Relaxed structures from a DFT study of Zn on Zr's site in HfZrO4 (P-1)

They can include metastable forms and reference structures, such as a clean host or a free molecule. Learned potentials proposed many of the starting structures, and made any amorphous part.

A periodic cell (Hf12O48ZnZr11, charge +3, net moment 1 μB), relaxed in DD-RSH-CAM:
72
Lattice="-6.0065 5.1987 -5.2178 -6.0416 -5.2094 -5.2139 -3.3502 0.0228 10.493" pbc="T T T"
O -9.175 0.61 -7.039
Zn -11.029 -0.018 -6.68
Hf -7.253 -2.585 -6.213
O -9.009 1.696 -6.211
O -11.028 -1.279 -5.259
O -6.258 -3.948 -5.081
O -6.221 1.262 -5.12
O -11.472 1.298 -4.977
O -8.153 -1.618 -4.59
O -8.13 3.433 -4.527
Hf -9.81 -2.801 -4.143
Hf -4.718 -2.753 -4.077
Hf -9.818 2.441 -4.052
Zr -6.924 -0.191 -3.73
Zr -12.076 -0.344 -3.594
O -8.619 0.93 -3.414
O -5.426 3.764 -2.767
O -10.466 -1.389 -2.682
O -5.354 -1.317 -2.709
O -5.85 -3.832 -2.509
O -10.932 1.337 -2.461
O -5.79 1.284 -2.479
O -7.715 -0.945 -1.912
O -12.781 -0.988 -1.762
O -2.477 -0.891 -1.819
O -7.654 4.278 -1.835
Zr -9.366 0.207 -1.549
Zr -4.201 0.193 -1.52
Zr -14.416 0.192 -1.438
Hf -6.523 -2.335 -1.124
Hf -6.489 2.727 -1.076
O -3.04 1.798 -0.858
O -8.155 1.646 -0.757
O -8.162 -3.54 -0.719
O -9.995 -1.284 -0.071
O -4.911 -1.327 -0.112
O -10.453 1.245 0.129
O -5.307 1.253 0.136
O -7.243 -1.698 0.77
O -7.243 3.458 0.805
O -12.345 -1.639 0.941
Hf -8.889 -2.87 1.132
Hf -8.901 2.371 1.115
Zr -11.021 -0.212 1.434
Zr -0.954 -0.283 1.499
Zr -6.028 -0.226 1.543
O -2.597 0.903 1.805
O -7.651 -4.278 1.939
O -7.723 0.861 1.881
O -12.615 1.05 2.123
O -4.451 -1.352 2.511
O -9.527 3.849 2.523
O -9.856 -1.351 2.656
O -9.961 -3.91 2.799
O -9.998 1.329 2.763
O -4.906 1.312 2.782
O -6.823 -0.995 3.393
Zr -3.329 0.207 3.729
Zr -8.426 0.228 3.768
Hf -10.551 2.869 4.116
Hf -5.595 -2.405 4.199
Hf -5.516 2.752 4.198
O -7.226 1.683 4.522
O -7.203 -3.635 4.697
O -4.033 -1.289 5.121
O -9.106 3.95 5.149
O -9.089 -1.309 5.19
O -4.43 1.277 5.407
O -6.336 -1.705 6.069
Hf -7.999 2.375 6.388
Zr -5.124 -0.223 6.787
O -6.807 0.897 7.112

A periodic cell (Hf12O48ZnZr11, charge +4), relaxed in HSE06:
72
Lattice="-6.0065 5.1987 -5.2178 -6.0416 -5.2094 -5.2139 -3.3502 0.0228 10.493" pbc="T T T"
O -10.918 0.113 -7.883
O -8.44 -0.711 -6.925
O -9.208 2.592 -6.588
Hf -7.411 -2.397 -6.291
Zn -9.86 0.023 -5.93
O -11.006 -1.328 -5.187
O -11.259 1.358 -5.189
O -6.24 1.246 -5.137
O -6.287 -3.895 -5.01
O -8.151 -1.748 -4.411
O -8.054 3.376 -4.44
Hf -9.884 -2.8 -4.075
Hf -9.879 2.515 -4.102
Zr -12.072 -0.194 -3.653
Zr -7.016 -0.227 -3.701
O -8.747 0.833 -3.691
O -5.193 3.926 -2.791
O -5.511 -1.596 -2.688
O -10.479 -1.321 -2.652
O -10.941 1.389 -2.497
O -5.807 1.467 -2.502
O -12.789 -0.86 -1.755
O -7.657 -0.733 -1.765
O -7.527 4.409 -1.848
O -2.806 -1.229 -1.668
Zr -9.433 0.223 -1.482
Zr -4.365 0.312 -1.457
Zr -14.473 0.264 -1.445
Hf -6.53 2.856 -0.973
Hf -6.527 -2.273 -0.917
O -8.147 -3.451 -0.781
O -3.076 1.68 -0.796
O -8.267 1.8 -0.812
O -10.029 -1.243 -0.058
O -4.953 -1.143 -0.019
O -10.573 1.262 0.176
O -5.431 1.326 0.15
O -7.296 3.537 0.842
O -12.285 -1.794 0.914
O -7.254 -1.663 0.866
Hf -8.954 -2.8 1.149
Hf -8.975 2.402 1.112
Zr -1.018 -0.276 1.418
Zr -11.153 -0.247 1.615
Zr -6.042 -0.135 1.605
O -13.327 0.609 1.684
O -2.62 0.866 1.796
O -7.769 -4.289 1.856
O -7.758 0.924 1.851
O -9.613 -1.358 2.545
O -4.427 -1.307 2.546
O -9.657 3.893 2.568
O -10.058 1.35 2.748
O -10.116 -3.881 2.81
O -4.894 1.372 2.772
O -6.756 -0.855 3.472
Zr -8.467 0.212 3.715
Zr -3.3 0.244 3.726
Hf -5.541 -2.366 4.147
Hf -10.496 2.778 4.179
Hf -5.546 2.85 4.169
O -7.296 -3.412 4.431
O -7.26 1.719 4.476
O -3.998 -1.232 5.131
O -9.155 -1.242 5.159
O -9.083 3.959 5.151
O -4.437 1.285 5.369
O -6.264 -1.738 6.089
Hf -8.034 -2.615 6.209
Hf -7.939 2.323 6.313
Zr -5.081 -0.161 6.718
O -6.861 0.773 7.137
